Relaxed surfaces of AgHg3Pd4 (P4/mmm)

Miller indices refer to the conventional cell with roughly a = 4.3 Å, c = 7.4 Å. A slab's termination, or an adsorbate's site, needn't be the most stable one. Unless it was free, the lattice is the bulk crystal's, which may come from another functional.

A (112) slab with H added as an adsorbate (4 Ag, 1 H, 12 Hg and 16 Pd atoms), relaxed in r2SCAN with the first 16 atoms held:
33
Lattice="6.0963 0 0 0 9.5567 0 0 0 21.4527" pbc="T T F"
Hg 0 2.897 5.752
Hg 3.048 2.892 5.76
Hg 0 7.631 5.87
Ag 3.048 7.659 5.94
Pd 1.523 0.497 6.079
Pd 4.574 0.497 6.079
Pd 1.515 5.249 6.117
Pd 4.581 5.249 6.117
Pd 1.515 3.283 8.218
Pd 4.582 3.283 8.218
Hg 0 0.92 8.343
Hg 3.048 0.937 8.349
Pd 1.528 8.06 8.268
Pd 4.568 8.06 8.268
Ag 0 5.701 8.4
Hg 3.048 5.693 8.382
Hg 0 3.688 10.562
Ag 3.048 3.672 10.596
Hg 0 8.429 10.597
Hg 3.048 8.453 10.6
Pd 1.516 1.307 10.687
Pd 4.581 1.307 10.687
Pd 1.543 6.083 10.733
Pd 4.553 6.083 10.733
Pd 1.485 4.093 12.912
Pd 4.612 4.093 12.912
Pd 1.526 8.844 12.861
Pd 4.571 8.844 12.862
Ag 0 1.655 13.066
Hg 3.048 1.712 13.088
Hg 3.048 6.432 13.182
Hg 0 6.5 13.206
H 0 3.596 13.759

A (112) slab with H added as an adsorbate (4 Ag, 1 H, 12 Hg and 16 Pd atoms), relaxed in r2SCAN with the first 16 atoms held:
33
Lattice="6.0963 0 0 0 9.5567 0 0 0 21.4527" pbc="T T F"
Hg 0 2.897 5.752
Hg 3.048 2.892 5.76
Hg 0 7.631 5.87
Ag 3.048 7.659 5.94
Pd 1.523 0.497 6.079
Pd 4.574 0.497 6.079
Pd 1.515 5.249 6.117
Pd 4.581 5.249 6.117
Pd 1.515 3.283 8.218
Pd 4.582 3.283 8.218
Hg 0 0.92 8.343
Hg 3.048 0.937 8.349
Pd 1.528 8.06 8.268
Pd 4.568 8.06 8.268
Ag 0 5.701 8.4
Hg 3.048 5.693 8.382
Ag 3.052 3.688 10.544
Hg 0.005 3.695 10.57
Hg 0.007 8.451 10.597
Hg 3.056 8.478 10.63
Pd 1.525 1.327 10.682
Pd 4.58 1.329 10.682
Pd 1.54 6.114 10.729
Pd 4.563 6.113 10.729
Pd 1.546 4.128 12.833
Pd 4.562 4.129 12.831
Pd 1.519 8.884 12.93
Pd 4.594 8.878 12.932
Ag 0.005 1.759 13.048
Hg 3.056 1.757 13.09
Hg 0.006 6.444 13.191
Hg 3.052 6.469 13.22
H 0.005 9.331 13.709

A (112) slab with S added as an adsorbate (4 Ag, 12 Hg, 16 Pd and 1 S atoms), relaxed in r2SCAN with the first 16 atoms held:
33
Lattice="6.0963 0 0 0 9.5567 0 0 0 21.4527" pbc="T T F"
Hg 0 2.897 5.752
Hg 3.048 2.892 5.76
Hg 0 7.631 5.87
Ag 3.048 7.659 5.94
Pd 1.523 0.497 6.079
Pd 4.574 0.497 6.079
Pd 1.515 5.249 6.117
Pd 4.581 5.249 6.117
Pd 1.515 3.283 8.218
Pd 4.582 3.283 8.218
Hg 0 0.92 8.343
Hg 3.048 0.937 8.349
Pd 1.528 8.06 8.268
Pd 4.568 8.06 8.268
Ag 0 5.701 8.4
Hg 3.048 5.693 8.382
Ag 3.048 3.664 10.534
Hg 0 3.665 10.581
Hg 0 8.431 10.617
Hg 3.048 8.45 10.619
Pd 1.517 1.303 10.697
Pd 4.579 1.303 10.697
Pd 1.531 6.092 10.716
Pd 4.565 6.092 10.716
Pd 1.567 4.161 12.823
Pd 4.529 4.161 12.823
Pd 1.578 8.9 12.927
Pd 4.519 8.9 12.927
Hg 3.048 1.807 13.081
Ag 0 1.851 13.087
Hg 0 6.417 13.166
Hg 3.048 6.477 13.225
S 0 9.378 14.548

A (112) slab with S added as an adsorbate (4 Ag, 12 Hg, 16 Pd and 1 S atoms), relaxed in r2SCAN with the first 16 atoms held:
33
Lattice="6.0963 0 0 0 9.5567 0 0 0 21.4527" pbc="T T F"
Hg 0 2.897 5.752
Hg 3.048 2.892 5.76
Hg 0 7.631 5.87
Ag 3.048 7.659 5.94
Pd 1.523 0.497 6.079
Pd 4.574 0.497 6.079
Pd 1.515 5.249 6.117
Pd 4.581 5.249 6.117
Pd 1.515 3.283 8.218
Pd 4.582 3.283 8.218
Hg 0 0.92 8.343
Hg 3.048 0.937 8.349
Pd 1.528 8.06 8.268
Pd 4.568 8.06 8.268
Ag 0 5.701 8.4
Hg 3.048 5.693 8.382
Hg 0 3.685 10.587
Ag 3.048 3.653 10.563
Hg 0 8.414 10.591
Hg 3.048 8.441 10.595
Pd 1.499 1.301 10.695
Pd 4.598 1.301 10.695
Pd 1.543 6.062 10.744
Pd 4.553 6.062 10.744
Pd 1.59 4.048 12.906
Pd 4.506 4.048 12.906
Pd 1.524 8.788 12.857
Pd 4.572 8.788 12.857
Ag 0 1.584 13.142
Hg 3.048 1.614 13.075
Hg 3.048 6.428 13.204
Hg 0 6.482 13.241
S 0 3.708 14.56

A (112) slab with S added as an adsorbate (4 Ag, 12 Hg, 16 Pd and 1 S atoms), relaxed in r2SCAN with the first 16 atoms held:
33
Lattice="6.0963 0 0 0 9.5567 0 0 0 21.4527" pbc="T T F"
Hg 0 2.897 5.752
Hg 3.048 2.892 5.76
Hg 0 7.631 5.87
Ag 3.048 7.659 5.94
Pd 1.523 0.497 6.079
Pd 4.574 0.497 6.079
Pd 1.515 5.249 6.117
Pd 4.581 5.249 6.117
Pd 1.515 3.283 8.218
Pd 4.582 3.283 8.218
Hg 0 0.92 8.343
Hg 3.048 0.937 8.349
Pd 1.528 8.06 8.268
Pd 4.568 8.06 8.268
Ag 0 5.701 8.4
Hg 3.048 5.693 8.382
Hg 0 3.68 10.561
Ag 3.048 3.665 10.576
Hg 0 8.408 10.576
Hg 3.048 8.415 10.646
Pd 1.515 1.307 10.661
Pd 4.581 1.307 10.661
Pd 1.549 6.068 10.758
Pd 4.548 6.068 10.758
Pd 1.476 4.077 12.873
Pd 4.62 4.077 12.873
Pd 1.471 8.907 12.863
Pd 4.626 8.907 12.863
Hg 3.048 1.65 13.039
Ag 0 1.7 13.018
Hg 0 6.488 13.142
Hg 3.048 6.897 13.767
S 3.048 4.515 14.518

A (112) slab (4 Ag, 12 Hg and 16 Pd atoms), relaxed in r2SCAN with the first 16 atoms held:
32
Lattice="6.0963 0 0 0 9.5567 0 0 0 21.4527" pbc="T T F"
Hg 0 2.897 5.752
Hg 3.048 2.892 5.76
Hg 0 7.631 5.87
Ag 3.048 7.659 5.94
Pd 1.523 0.497 6.079
Pd 4.574 0.497 6.079
Pd 1.515 5.249 6.117
Pd 4.581 5.249 6.117
Pd 1.515 3.283 8.218
Pd 4.582 3.283 8.218
Hg 0 0.92 8.343
Hg 3.048 0.937 8.349
Pd 1.528 8.06 8.268
Pd 4.568 8.06 8.268
Ag 0 5.701 8.4
Hg 3.048 5.693 8.382
Ag 3.048 3.666 10.544
Hg 0 3.679 10.567
Hg 0 8.435 10.603
Hg 3.048 8.451 10.607
Pd 1.519 1.311 10.686
Pd 4.578 1.311 10.686
Pd 1.533 6.084 10.734
Pd 4.563 6.084 10.734
Pd 1.536 4.102 12.827
Pd 4.56 4.102 12.827
Pd 1.526 8.854 12.87
Pd 4.57 8.854 12.87
Ag 0 1.693 13.013
Hg 3.048 1.721 13.083
Hg 0 6.456 13.19
Hg 3.048 6.452 13.197
